Relaxed point defects in Zr2FeNiSb2 (R3m)

Each is one defect in a periodic cell, named by the atoms that it adds and removes. Nearby atoms may have rearranged, and its site needn't be the most stable one. Unless it was free, the lattice is the bulk crystal's, which may come from another functional.

Ni in place of one Zr atom (Fe8Ni9Sb16Zr15, charge -3, atomic moments summing to 1.1 μB), loosely relaxed in r2SCAN:
48
Lattice="2.1602 -6.2361 6.9974 -6.4807 1.2472 6.9974 -2.1602 -8.7305 -6.9974" pbc="T T T"
Fe -2.153 -8.765 -4.466
Zr -2.166 -6.27 -3.635
Sb -2.17 -8.766 -1.843
Ni -4.309 -10.009 -0.911
Ni -2.151 -6.273 -0.911
Zr -2.114 -11.281 -0.001
Zr -4.315 -7.515 -0.01
Zr -2.151 -3.76 -0.015
Ni -0.003 -13.53 0.38
Sb -2.155 -13.779 1.692
Sb -4.303 -10.014 1.735
Sb 0.011 -9.993 1.749
Sb -6.488 -6.303 1.691
Sb -2.159 -6.262 1.738
Sb -4.333 -2.524 1.73
Sb -0.009 -2.486 1.67
Fe -2.139 -11.236 2.53
Fe -4.295 -7.516 2.522
Fe 0.009 -7.503 2.502
Fe -6.468 -3.766 2.521
Fe -2.169 -3.768 2.513
Zr -4.293 -12.513 3.385
Zr -6.479 -8.776 3.387
Zr -2.135 -8.747 3.401
Zr -4.338 -5.024 3.375
Zr -0.008 -4.989 3.372
Zr -2.189 -1.268 3.395
Sb -6.479 -11.288 5.119
Sb -4.324 -7.518 5.146
Sb -6.493 -3.778 5.141
Sb -2.17 -3.763 5.139
Sb -2.155 -11.247 5.153
Sb 0.058 -7.466 5.193
Sb -4.387 0.013 5.213
Ni -0.071 -4.982 6.045
Ni -4.245 -12.468 6.053
Ni -2.148 -8.756 6.078
Ni -6.471 -8.742 6.08
Ni -4.318 -5.019 6.076
Ni -6.478 -1.355 6.058
Zr -4.342 -10.029 7.002
Zr -6.473 -6.259 6.989
Zr -2.157 -6.265 6.978
Zr -4.319 -2.511 6.979
Sb -4.315 -5.014 8.733
Fe -2.164 -6.27 9.514
Fe -4.306 -2.524 9.492
Zr -4.312 -7.504 10.406

Ni in place of one Zr atom (Fe8Ni9Sb16Zr15, charge +3, atomic moments summing to 1 μB), loosely relaxed in r2SCAN:
48
Lattice="2.1602 -6.2361 6.9974 -6.4807 1.2472 6.9974 -2.1602 -8.7305 -6.9974" pbc="T T T"
Fe -2.144 -8.708 -4.476
Zr -2.131 -6.238 -3.607
Sb -2.177 -8.741 -1.871
Ni -4.321 -9.98 -0.936
Ni -2.152 -6.252 -0.943
Zr -2.164 -11.213 -0.058
Zr -4.303 -7.504 -0.051
Zr -0.019 -7.496 -0.06
Zr -2.159 -3.725 -0.043
Sb -2.171 -13.697 1.724
Sb -4.364 -10.004 1.701
Sb 0.032 -9.992 1.697
Sb -6.467 -6.262 1.719
Sb -2.16 -6.22 1.687
Sb -4.327 -2.499 1.709
Sb -0.011 -2.494 1.719
Fe -6.459 -3.768 2.509
Fe -2.169 -3.726 2.513
Fe -2.162 -10.992 2.611
Fe -4.133 -7.597 2.592
Fe -0.132 -7.567 2.567
Zr -4.364 -12.497 3.391
Zr -6.49 -8.771 3.397
Ni -2.118 -8.684 3.351
Zr -4.295 -4.986 3.394
Zr -0.026 -4.971 3.402
Zr -2.173 -1.242 3.363
Sb -6.486 -3.748 5.139
Sb -2.184 -3.735 5.145
Sb -4.327 -0.015 5.145
Sb -6.491 -11.243 5.153
Sb -2.164 -11.214 5.169
Sb -4.318 -7.518 5.163
Sb -0.031 -7.492 5.155
Ni -2.156 -8.732 5.995
Ni -4.303 -12.499 6.077
Ni -6.494 -8.748 6.066
Ni -4.34 -4.997 6.08
Ni -0.003 -4.959 6.092
Ni -6.472 -1.248 6.073
Zr -4.299 -9.999 6.956
Zr -2.17 -6.237 6.969
Zr -4.352 -2.511 6.969
Sb -4.362 -5.011 8.714
Fe -2.171 -6.224 9.508
Fe -4.353 -2.526 9.533
Zr -4.32 -7.497 10.399
Zr -4.319 -4.994 13.975

Ni in place of one Sb atom (Fe8Ni9Sb15Zr16, charge +1, atomic moments summing to 4.4 μB), loosely relaxed in r2SCAN:
48
Lattice="2.1602 -6.2361 6.9974 -6.4807 1.2472 6.9974 -2.1602 -8.7305 -6.9974" pbc="T T T"
Fe -2.145 -8.725 -4.352
Zr -2.137 -6.296 -3.504
Ni -2.161 -8.737 -1.898
Ni -4.371 -10.01 -0.895
Ni -2.153 -6.181 -0.903
Zr -4.167 -7.567 -0.176
Zr -2.157 -11.073 -0.133
Zr -0.132 -7.554 -0.125
Zr -8.638 -7.482 -0.002
Zr -2.154 -3.71 0.019
Sb -2.163 -13.675 1.717
Sb -4.343 -9.987 1.745
Sb 0.013 -10.015 1.734
Sb -6.448 -6.275 1.717
Sb -2.158 -6.213 1.728
Sb -4.285 -2.47 1.762
Sb -0.005 -2.478 1.759
Fe -2.146 -11.215 2.548
Fe -4.292 -7.497 2.564
Fe -0.017 -7.509 2.551
Fe -6.437 -3.746 2.563
Fe -2.149 -3.727 2.554
Zr -4.345 -12.49 3.41
Zr -2.126 -8.744 3.423
Zr 0.003 -4.96 3.408
Zr -4.31 -4.95 3.424
Zr -6.547 -8.742 3.524
Zr -2.126 -1.208 3.489
Sb -6.464 -11.253 5.187
Sb -2.169 -11.229 5.174
Sb -4.312 -7.483 5.199
Sb 0.007 -7.462 5.173
Sb -6.485 -3.726 5.186
Sb -2.168 -3.747 5.179
Sb -4.339 -0.012 5.179
Ni -4.293 -12.502 6.09
Ni -6.429 -8.775 6.108
Ni -2.143 -8.722 6.109
Ni -4.34 -5.003 6.09
Ni 0.016 -4.975 6.091
Ni -6.481 -1.227 6.112
Zr -4.282 -9.993 7.023
Zr -2.154 -6.222 7.006
Zr -4.336 -2.51 7.019
Sb -4.368 -5.012 8.706
Fe -2.164 -6.225 9.542
Fe -4.333 -2.501 9.554
Zr -4.32 -7.49 10.406

Ni in place of one Sb atom (Fe8Ni9Sb15Zr16, charge +3, atomic moments summing to 4.6 μB), loosely relaxed in r2SCAN:
48
Lattice="2.1602 -6.2361 6.9974 -6.4807 1.2472 6.9974 -2.1602 -8.7305 -6.9974" pbc="T T T"
Fe -2.146 -8.69 -4.459
Zr -2.149 -6.234 -3.615
Sb -2.131 -8.709 -1.827
Ni -4.303 -9.975 -0.882
Ni -2.155 -6.217 -0.923
Zr -2.25 -3.689 -0.052
Zr -2.15 -11.22 -0.013
Zr -4.304 -7.485 -0.016
Sb -2.152 -13.735 1.707
Sb -4.321 -9.99 1.749
Sb 0.012 -9.967 1.707
Sb -6.454 -6.238 1.704
Sb -2.175 -6.231 1.712
Ni -4.304 -2.487 1.684
Sb -0.008 -2.468 1.724
Fe -2.144 -11.263 2.507
Fe -4.311 -7.482 2.518
Fe -0.003 -7.459 2.53
Fe -6.241 -3.593 2.486
Fe -2.378 -3.606 2.504
Zr -4.32 -12.479 3.396
Zr -6.484 -8.723 3.393
Zr -2.157 -8.737 3.364
Zr -0.006 -4.981 3.391
Zr -4.323 -5.071 3.462
Zr -2.079 -1.206 3.476
Sb -2.157 -11.241 5.119
Sb -4.331 -7.515 5.143
Sb -0.037 -7.463 5.149
Sb -6.483 -11.223 5.153
Sb -2.175 -3.752 5.21
Sb -6.488 -3.727 5.205
Sb -4.326 -0.011 5.2
Ni -2.168 -8.746 6.045
Ni -4.308 -12.471 6.066
Ni -6.461 -8.728 6.083
Ni -4.314 -5.007 6.111
Ni -0.004 -5 6.077
Ni -6.499 -1.233 6.113
Zr -4.25 -9.953 6.927
Zr -2.171 -6.343 6.953
Zr -6.471 -6.232 6.986
Zr 2.153 -6.22 6.98
Zr -4.317 -2.493 7.016
Sb -4.331 -5 8.729
Fe -2.157 -6.496 9.509
Fe -4.332 -2.517 9.532
Zr -4.396 -7.432 10.466

Ni in place of one Sb atom (Fe8Ni9Sb15Zr16, charge -1, atomic moments summing to 2 μB), loosely relaxed in r2SCAN:
48
Lattice="2.1602 -6.2361 6.9974 -6.4807 1.2472 6.9974 -2.1602 -8.7305 -6.9974" pbc="T T T"
Fe -2.151 -8.72 -4.326
Zr -2.16 -6.221 -3.516
Ni -2.136 -8.738 -1.887
Ni -4.374 -9.995 -0.904
Ni -2.159 -6.187 -0.905
Zr -2.151 -11.094 -0.106
Zr -0.103 -7.555 -0.108
Zr -4.207 -7.541 -0.118
Zr -2.159 -3.722 0.011
Sb -2.15 -13.672 1.713
Sb -4.339 -9.979 1.734
Sb 0.015 -10.006 1.73
Sb -6.461 -6.26 1.724
Sb -2.148 -6.232 1.729
Sb -4.298 -2.479 1.763
Sb -0.004 -2.485 1.76
Fe -2.155 -11.208 2.52
Fe -4.303 -7.486 2.513
Fe -0.005 -7.504 2.523
Fe -6.455 -3.746 2.538
Fe -2.145 -3.733 2.538
Zr -4.325 -12.482 3.371
Zr -2.143 -8.75 3.37
Zr -4.32 -4.975 3.403
Zr 0.002 -4.994 3.387
Zr -6.501 -8.747 3.501
Zr -2.162 -1.227 3.476
Sb -0.006 -7.485 5.142
Sb -6.467 -11.244 5.168
Sb -2.175 -11.216 5.151
Sb -4.304 -7.484 5.164
Sb -6.478 -3.736 5.165
Sb -2.163 -3.748 5.162
Sb -4.337 -0.002 5.157
Ni -4.308 -12.494 6.083
Ni -6.428 -8.763 6.093
Ni -2.14 -8.721 6.097
Ni -4.326 -5.002 6.08
Ni 0.022 -4.985 6.075
Ni -6.483 -1.231 6.096
Zr -4.284 -9.993 7.012
Zr -2.147 -6.23 7
Zr -4.335 -2.511 7.01
Sb -4.36 -5.02 8.707
Fe -2.149 -6.226 9.514
Fe -4.323 -2.509 9.532
Zr -4.326 -7.485 10.383
Zr -4.318 -4.991 13.953

Ni in place of one Sb atom (Fe8Ni9Sb15Zr16, charge -3, atomic moments summing to 2.1 μB), loosely relaxed in r2SCAN:
48
Lattice="2.1602 -6.2361 6.9974 -6.4807 1.2472 6.9974 -2.1602 -8.7305 -6.9974" pbc="T T T"
Fe -2.149 -8.716 -4.414
Zr -2.144 -6.302 -3.512
Ni -2.153 -8.73 -1.934
Ni -4.395 -10.01 -0.876
Ni -2.146 -6.163 -0.879
Zr -2.168 -11.047 -0.087
Zr -4.167 -7.568 -0.101
Zr -0.134 -7.582 -0.086
Zr -2.149 -3.712 0.034
Sb -2.15 -13.661 1.713
Sb -6.438 -6.278 1.719
Sb -2.161 -6.234 1.74
Sb -4.37 -9.967 1.761
Sb 0.007 -10.033 1.764
Sb -4.275 -2.474 1.8
Sb -0.003 -2.471 1.774
Fe -0.006 -7.503 2.546
Fe -6.435 -3.748 2.547
Fe -2.177 -11.21 2.553
Fe -4.292 -7.484 2.558
Fe -2.137 -3.738 2.553
Zr -4.327 -12.477 3.383
Zr -2.169 -8.74 3.366
Zr -4.319 -5.013 3.41
Zr -0.004 -4.985 3.406
Zr -6.535 -8.69 3.512
Zr -2.099 -1.186 3.494
Sb -6.467 -11.228 5.176
Sb -2.152 -11.223 5.166
Sb -4.308 -7.498 5.177
Sb -0.01 -7.482 5.152
Sb -6.48 -3.746 5.175
Sb -2.176 -3.738 5.175
Sb -4.329 -0.006 5.166
Ni -4.294 -12.491 6.083
Ni -6.404 -8.781 6.129
Ni -2.134 -8.721 6.115
Ni -4.331 -5.014 6.097
Ni 0.013 -4.97 6.083
Ni -6.481 -1.232 6.103
Zr -4.266 -9.994 7.037
Zr -2.148 -6.226 7.016
Zr -4.348 -2.521 7.031
Sb -4.371 -5.023 8.725
Fe -2.159 -6.216 9.523
Fe -4.343 -2.511 9.547
Zr -4.329 -7.487 10.396
Zr -4.316 -4.982 13.959

Ni in place of one Sb atom (Fe8Ni9Sb15Zr16, charge +2, atomic moments summing to 5.4 μB), loosely relaxed in r2SCAN:
48
Lattice="2.1602 -6.2361 6.9974 -6.4807 1.2472 6.9974 -2.1602 -8.7305 -6.9974" pbc="T T T"
Fe -2.15 -8.697 -4.471
Zr -2.171 -6.245 -3.615
Sb -2.152 -8.725 -1.846
Ni -4.308 -9.981 -0.892
Ni -2.16 -6.228 -0.926
Zr -0.006 -14.957 -0.004
Zr -2.153 -11.223 -0.013
Zr -4.303 -7.48 -0.012
Zr -2.253 -3.688 -0.029
Sb -2.166 -13.741 1.714
Sb -4.322 -9.983 1.743
Sb 0.004 -9.966 1.706
Sb -6.461 -6.225 1.709
Sb -2.156 -6.228 1.718
Ni -4.258 -2.502 1.723
Sb -0.001 -2.49 1.736
Fe -2.152 -11.26 2.503
Fe -4.311 -7.472 2.505
Fe 0.001 -7.465 2.524
Fe -2.292 -3.662 2.522
Fe -6.3 -3.59 2.503
Zr -4.322 -12.457 3.4
Zr -6.477 -8.716 3.382
Zr -2.159 -8.737 3.356
Zr -4.318 -5.014 3.426
Zr 0.037 -5.008 3.405
Zr -2.127 -1.245 3.44
Sb -2.157 -11.235 5.122
Sb -4.33 -7.493 5.123
Sb -6.476 -11.216 5.161
Sb -0.038 -7.47 5.156
Sb -2.163 -3.769 5.208
Sb -6.498 -3.727 5.204
Sb -4.328 -0.002 5.199
Ni -2.166 -8.748 6.023
Ni -4.306 -12.459 6.076
Ni -6.463 -8.723 6.075
Ni -4.317 -5.002 6.099
Ni 0 -5.007 6.09
Ni -6.494 -1.232 6.12
Zr -4.239 -9.926 6.939
Zr -2.183 -6.366 6.969
Zr -6.475 -6.238 6.979
Zr -4.313 -2.492 7.007
Sb -4.329 -4.995 8.718
Fe -2.19 -6.443 9.525
Fe -4.312 -2.515 9.532
Zr -4.404 -7.423 10.467

Ni in place of one Sb atom (Fe8Ni9Sb15Zr16, charge +4, atomic moments summing to 3.8 μB), loosely relaxed in r2SCAN:
48
Lattice="2.1602 -6.2361 6.9974 -6.4807 1.2472 6.9974 -2.1602 -8.7305 -6.9974" pbc="T T T"
Fe -2.145 -8.687 -4.461
Zr -2.137 -6.228 -3.616
Sb -2.131 -8.709 -1.828
Ni -4.301 -9.974 -0.887
Ni -2.147 -6.224 -0.923
Zr -2.184 -3.722 -0.071
Zr -2.156 -11.22 -0.009
Zr -4.306 -7.496 -0.012
Sb -2.142 -13.727 1.705
Sb -0.004 -9.96 1.714
Sb -6.451 -6.253 1.705
Sb -2.178 -6.25 1.716
Ni -4.306 -2.486 1.706
Sb 0 -2.463 1.718
Sb -4.313 -9.988 1.76
Fe -6.215 -3.582 2.446
Fe -2.144 -11.261 2.533
Fe -4.305 -7.487 2.542
Fe -2.401 -3.594 2.46
Fe -0.012 -7.463 2.553
Zr -4.321 -12.488 3.391
Zr -6.48 -8.728 3.4
Zr -2.161 -8.741 3.42
Zr -0.022 -4.976 3.381
Zr -4.32 -5.081 3.453
Zr -2.073 -1.198 3.46
Sb -2.158 -11.257 5.145
Sb -6.496 -11.23 5.143
Sb -4.341 -7.51 5.171
Sb -0.024 -7.454 5.17
Sb -6.47 -3.732 5.187
Sb -2.181 -3.73 5.188
Sb -4.32 -0.018 5.186
Ni -4.312 -12.482 6.062
Ni -6.469 -8.731 6.089
Ni -2.164 -8.739 6.112
Ni -4.319 -4.995 6.104
Ni -0.008 -4.989 6.069
Ni -6.488 -1.234 6.102
Zr -4.307 -9.991 6.918
Zr -2.174 -6.261 6.929
Zr -6.482 -13.7 6.975
Zr -6.476 -6.23 6.995
Zr -4.314 -2.49 7.016
Sb -4.345 -4.995 8.73
Fe -2.16 -6.517 9.462
Fe -4.332 -2.519 9.531
Zr -4.401 -7.432 10.456

Ni in place of one Sb atom (Fe8Ni9Sb15Zr16, charge -2, atomic moments summing to 1.1 μB), loosely relaxed in r2SCAN:
48
Lattice="2.1602 -6.2361 6.9974 -6.4807 1.2472 6.9974 -2.1602 -8.7305 -6.9974" pbc="T T T"
Fe -2.142 -8.715 -4.406
Zr -2.147 -6.271 -3.524
Ni -2.147 -8.733 -1.973
Ni -4.381 -10.005 -0.877
Ni -2.158 -6.17 -0.894
Zr -2.164 -11.08 -0.092
Zr -0.133 -7.577 -0.1
Zr -4.192 -7.546 -0.098
Zr -2.157 -3.718 0.013
Sb -2.154 -13.675 1.703
Sb 0.021 -10.021 1.75
Sb -6.442 -6.262 1.713
Sb -2.15 -6.224 1.738
Sb -4.361 -9.975 1.754
Sb -4.281 -2.474 1.781
Sb -0.002 -2.487 1.755
Fe -2.162 -11.215 2.518
Fe -4.297 -7.484 2.519
Fe -0.011 -7.508 2.518
Fe -6.442 -3.745 2.536
Fe -2.136 -3.732 2.54
Zr -4.33 -12.484 3.377
Zr -2.163 -8.741 3.365
Zr -4.318 -4.996 3.4
Zr 0.001 -4.989 3.392
Zr -6.512 -8.71 3.5
Zr -2.113 -1.193 3.495
Sb -2.165 -11.22 5.148
Sb -0.009 -7.483 5.139
Sb -6.472 -11.234 5.168
Sb -4.313 -7.486 5.165
Sb -6.481 -3.746 5.162
Sb -2.171 -3.741 5.165
Sb -4.326 -0.003 5.164
Ni -4.301 -12.49 6.078
Ni -6.418 -8.781 6.114
Ni -2.14 -8.719 6.099
Ni -4.332 -5.006 6.081
Ni 0.01 -4.983 6.074
Ni -6.484 -1.235 6.09
Zr -4.274 -9.99 7.017
Zr -2.154 -6.227 7.004
Zr -4.344 -2.517 7.011
Sb -4.368 -5.023 8.707
Fe -2.151 -6.219 9.517
Fe -4.335 -2.51 9.532
Zr -4.319 -7.486 10.384
Zr -4.313 -4.986 13.955

Ni in place of one Sb atom (Fe8Ni9Sb15Zr16, charge -4, atomic moments summing to 1 μB), loosely relaxed in r2SCAN:
48
Lattice="2.1602 -6.2361 6.9974 -6.4807 1.2472 6.9974 -2.1602 -8.7305 -6.9974" pbc="T T T"
Fe -2.143 -8.717 -4.564
Zr -2.166 -6.383 -3.515
Ni -2.123 -8.741 -1.757
Ni -4.396 -10.007 -0.87
Ni -2.151 -6.165 -0.872
Zr -2.174 -11.039 -0.083
Zr -4.165 -7.57 -0.096
Zr -0.147 -7.595 -0.062
Zr -2.151 -3.709 0.028
Sb -2.148 -13.661 1.7
Sb -6.433 -6.277 1.712
Sb 0.016 -10.058 1.782
Sb -4.395 -9.959 1.778
Sb -2.161 -6.223 1.751
Sb -4.258 -2.462 1.819
Sb -0.006 -2.476 1.759
Fe -2.185 -11.211 2.547
Fe -0.01 -7.512 2.546
Fe -4.292 -7.476 2.558
Fe -6.426 -3.756 2.55
Fe -2.128 -3.735 2.55
Zr -4.324 -12.475 3.386
Zr -2.17 -8.74 3.37
Zr -4.32 -5.012 3.413
Zr -0.005 -4.981 3.41
Zr -6.599 -8.675 3.498
Zr -2.027 -1.13 3.495
Sb -6.467 -11.217 5.174
Sb -2.14 -11.223 5.159
Sb -4.321 -7.501 5.175
Sb -0.011 -7.477 5.151
Sb -6.495 -3.762 5.171
Sb -2.18 -3.719 5.164
Sb -4.318 -0.008 5.161
Ni -4.274 -12.48 6.074
Ni -6.403 -8.784 6.134
Ni -2.135 -8.716 6.116
Ni -4.332 -5.013 6.095
Ni -0.009 -4.96 6.075
Ni -6.484 -1.251 6.087
Zr -4.256 -9.992 7.039
Zr -2.151 -6.224 7.016
Zr -4.354 -2.519 7.025
Sb -4.374 -5.026 8.721
Fe -2.155 -6.205 9.521
Fe -4.355 -2.519 9.54
Zr -4.323 -7.494 10.393
Zr -4.31 -4.978 13.956

Sb in place of one Zr atom (Fe8Ni8Sb17Zr15, charge +3), relaxed in r2SCAN:
48
Lattice="2.1602 -6.2361 6.9974 -6.4807 1.2472 6.9974 -2.1602 -8.7305 -6.9974" pbc="T T T"
Fe -2.155 -8.729 -4.477
Zr -2.15 -6.24 -3.615
Sb -2.179 -8.736 -1.851
Ni -4.324 -9.99 -0.931
Ni -2.163 -6.245 -0.926
Zr -2.151 -11.226 -0.03
Zr -8.612 -7.477 -0.007
Zr -4.326 -7.514 0.002
Zr -0.038 -7.478 -0.001
Zr -2.154 -3.713 -0.039
Sb -2.154 -13.715 1.721
Sb -4.366 -10.031 1.67
Sb 0.072 -10.018 1.684
Sb -6.475 -6.237 1.728
Sb -2.178 -6.191 1.687
Sb -4.317 -2.498 1.716
Sb -0.008 -2.493 1.717
Fe -2.148 -11.133 2.514
Fe -0.087 -7.546 2.547
Fe -6.464 -3.748 2.508
Fe -2.151 -3.75 2.501
Fe -4.283 -7.548 2.573
Zr -4.324 -12.48 3.379
Zr -6.498 -8.701 3.379
Sb -2.23 -8.724 3.377
Zr -4.332 -4.99 3.39
Zr 0.007 -5.013 3.36
Zr -2.171 -1.249 3.375
Sb -6.48 -11.224 5.14
Sb -6.497 -3.757 5.142
Sb -2.163 -3.746 5.135
Sb -4.327 -0.01 5.141
Sb -2.149 -11.258 5.164
Sb -4.365 -7.459 5.206
Sb 0.022 -7.463 5.166
Ni -2.16 -8.722 5.995
Ni -4.302 -12.482 6.078
Ni -6.481 -8.735 6.073
Ni -4.33 -4.989 6.085
Ni 0.01 -4.979 6.077
Ni -6.474 -1.248 6.073
Zr -4.289 -10.003 6.96
Zr -2.161 -6.226 6.982
Zr -4.357 -2.519 6.965
Sb -4.324 -5.005 8.728
Fe -2.157 -6.224 9.501
Fe -4.337 -2.501 9.518
Zr -4.316 -7.506 10.395

Sb in place of one Fe atom (Fe7Ni8Sb17Zr16, charge +1, atomic moments summing to 2.3 μB), relaxed in r2SCAN:
48
Lattice="2.1602 -6.2361 6.9974 -6.4807 1.2472 6.9974 -2.1602 -8.7305 -6.9974" pbc="T T T"
Sb -2.124 -8.749 -5.143
Zr -2.16 -6.337 -3.594
Sb -2.141 -8.71 -1.662
Ni -4.297 -9.998 -0.866
Ni -2.153 -6.217 -0.861
Zr -2.14 -11.176 0.03
Zr -4.303 -7.486 0.014
Zr -2.205 -3.773 0.001
Zr 0.016 -7.479 0.059
Sb -2.448 -13.55 1.717
Sb -6.201 -6.023 1.715
Sb -0.021 -2.853 1.683
Sb -4.362 -9.975 1.772
Sb 0.014 -9.995 1.802
Sb -2.16 -6.238 1.778
Sb -4.299 -2.478 1.784
Fe -2.167 -11.203 2.562
Fe -4.322 -7.476 2.557
Fe 0.001 -7.494 2.566
Fe -2.175 -3.758 2.575
Fe -6.445 -3.692 2.562
Zr -2.204 -8.747 3.385
Zr -6.554 -8.635 3.397
Zr -2.023 -1.23 3.378
Zr -4.398 -12.435 3.51
Zr 0.005 -5.076 3.503
Zr -4.247 -4.941 3.494
Sb -0.112 -7.581 5.145
Sb -4.169 -0.085 5.09
Sb -2.139 -11.224 5.161
Sb -6.516 -11.057 5.151
Sb -4.346 -7.474 5.172
Sb -6.5 -3.783 5.163
Sb -2.133 -3.711 5.183
Ni -4.252 -12.409 6.117
Ni -2.183 -8.742 6.106
Ni -4.3 -4.983 6.125
Ni -0.05 -4.958 6.113
Ni -6.488 -1.338 6.072
Ni -6.442 -8.69 6.162
Zr -4.306 -9.917 7.008
Zr -2.182 -6.254 6.979
Zr -4.302 -2.511 6.972
Sb -4.318 -4.993 8.758
Fe -2.161 -6.239 9.55
Fe -4.328 -2.5 9.565
Zr -4.321 -7.483 10.431
Zr -4.272 -5.008 13.199

Sb in place of one Fe atom (Fe7Ni8Sb17Zr16, charge +3, atomic moments summing to 2 μB), loosely relaxed in r2SCAN:
48
Lattice="2.1602 -6.2361 6.9974 -6.4807 1.2472 6.9974 -2.1602 -8.7305 -6.9974" pbc="T T T"
Sb -2.172 -8.689 -4.987
Zr -2.158 -6.235 -3.544
Sb -2.136 -8.723 -1.64
Ni -4.307 -10.012 -0.862
Ni -2.152 -6.22 -0.845
Zr -2.138 -11.19 0.028
Zr -4.291 -7.512 0.026
Zr -2.197 -3.775 0.001
Sb -2.443 -13.561 1.686
Sb -6.211 -6.051 1.704
Sb 0.001 -2.834 1.695
Sb -4.35 -9.992 1.777
Sb 0.013 -9.99 1.794
Sb -2.158 -6.253 1.785
Sb -4.307 -2.497 1.775
Fe -2.159 -11.241 2.572
Fe -4.341 -7.488 2.562
Fe 0.006 -7.511 2.574
Fe -2.155 -3.755 2.575
Fe -6.459 -3.731 2.563
Zr -2.203 -8.76 3.392
Zr -6.511 -8.68 3.434
Zr -2.09 -1.3 3.42
Zr -4.38 -12.456 3.521
Zr 0.005 -5.085 3.492
Zr -4.25 -4.961 3.498
Sb -0.104 -7.59 5.144
Sb -4.2 -0.071 5.122
Sb -2.162 -11.234 5.184
Sb -6.525 -11.104 5.155
Sb -4.341 -7.483 5.175
Sb -6.478 -3.776 5.185
Sb -2.132 -3.746 5.193
Ni -4.276 -12.458 6.123
Ni -2.185 -8.758 6.111
Ni -4.297 -4.996 6.133
Ni -0.047 -4.984 6.107
Ni -6.474 -1.317 6.088
Ni -6.447 -8.712 6.153
Zr -4.326 -9.936 6.996
Zr -2.191 -6.288 6.985
Zr -4.285 -2.523 6.979
Zr -6.459 -6.234 7.063
Sb -4.31 -5.006 8.772
Fe -2.123 -6.244 9.556
Fe -4.315 -2.498 9.57
Zr -4.309 -7.478 10.428
Zr -4.313 -5.018 13.327

Sb in place of one Fe atom (Fe7Ni8Sb17Zr16, charge -1, atomic moments summing to 2.3 μB), loosely relaxed in r2SCAN:
48
Lattice="2.1602 -6.2361 6.9974 -6.4807 1.2472 6.9974 -2.1602 -8.7305 -6.9974" pbc="T T T"
Sb -2.211 -8.66 -5.309
Zr -2.17 -6.377 -3.616
Sb -2.153 -8.698 -1.698
Ni -4.287 -9.988 -0.847
Ni -2.146 -6.223 -0.85
Zr -2.151 -11.145 0.042
Zr -4.311 -7.481 0.018
Zr -2.179 -3.758 0.003
Zr 0.016 -7.482 0.066
Sb -2.504 -13.529 1.727
Sb 0.005 -2.834 1.705
Sb -4.372 -9.967 1.814
Sb 0.01 -10.005 1.808
Sb -2.156 -6.243 1.78
Sb -6.19 -6.06 1.77
Sb -4.291 -2.481 1.8
Fe -2.181 -11.197 2.58
Fe -4.281 -7.479 2.568
Fe 0.005 -7.502 2.567
Fe -2.162 -3.76 2.581
Fe -6.446 -3.709 2.56
Zr -1.951 -1.208 3.338
Zr -2.192 -8.747 3.401
Zr -6.667 -8.59 3.355
Zr -0.007 -5.079 3.514
Zr -4.229 -4.948 3.509
Zr -4.398 -12.441 3.58
Sb -6.566 -11.012 5.144
Sb -4.154 -0.178 5.068
Sb -2.113 -11.221 5.18
Sb -0.08 -7.575 5.156
Sb -4.356 -7.494 5.167
Sb -6.506 -3.803 5.162
Sb -2.135 -3.692 5.18
Ni -2.174 -8.745 6.119
Ni -4.3 -4.995 6.132
Ni -0.095 -4.902 6.124
Ni -6.456 -1.396 6.075
Ni -4.209 -12.375 6.166
Ni -6.452 -8.674 6.158
Zr -4.3 -9.939 7.027
Zr -2.18 -6.264 6.977
Zr -4.291 -2.533 7.001
Sb -4.31 -5.006 8.774
Fe -2.182 -6.242 9.541
Fe -4.318 -2.526 9.574
Zr -4.323 -7.51 10.429
Zr -4.236 -4.988 13.018

Sb in place of one Fe atom (Fe7Ni8Sb17Zr16, charge -3), relaxed in r2SCAN:
48
Lattice="2.1602 -6.2361 6.9974 -6.4807 1.2472 6.9974 -2.1602 -8.7305 -6.9974" pbc="T T T"
Sb -2.61 -8.957 -4.615
Zr -2.078 -6.38 -3.663
Sb -2.127 -8.667 -1.578
Ni -2.111 -6.156 -0.882
Ni -4.318 -9.985 -0.84
Zr -2.112 -11.111 0.01
Zr -4.265 -7.468 0.033
Zr -2.161 -3.74 -0.032
Sb -2.473 -13.47 1.629
Sb -6.34 -6.154 1.648
Sb 0.059 -2.864 1.635
Sb -2.12 -6.217 1.75
Sb -4.353 -2.517 1.675
Sb 0.041 -9.996 1.779
Sb -4.346 -9.944 1.791
Fe -2.16 -11.152 2.527
Fe -4.211 -7.467 2.537
Fe 0.047 -7.478 2.536
Fe -2.169 -3.778 2.549
Fe -6.427 -3.684 2.525
Zr -6.59 -8.545 3.323
Zr -2.138 -8.711 3.382
Zr -4.29 -4.97 3.409
Zr -4.384 -12.41 3.473
Zr 0.046 -5.077 3.466
Zr -2.468 -1.474 3.559
Sb -2.089 -11.229 5.108
Sb -6.516 -11.103 5.117
Sb -4.324 -7.489 5.131
Sb -6.473 -3.757 5.132
Sb 0.034 -7.506 5.165
Sb -2.12 -3.821 5.193
Sb -4.325 0.044 5.167
Ni -4.224 -12.395 6.025
Ni -6.459 -1.276 6.049
Ni -6.394 -8.702 6.107
Ni -2.146 -8.741 6.064
Ni -4.284 -4.992 6.082
Ni 0.003 -4.956 6.077
Zr -6.389 -13.631 6.766
Zr -4.267 -2.5 6.94
Zr -4.314 -9.972 6.975
Zr -2.16 -6.278 6.962
Zr -6.433 -6.223 7.041
Sb -4.285 -4.983 8.736
Fe -2.183 -6.236 9.527
Fe -4.281 -2.534 9.551
Zr -4.291 -7.486 10.4
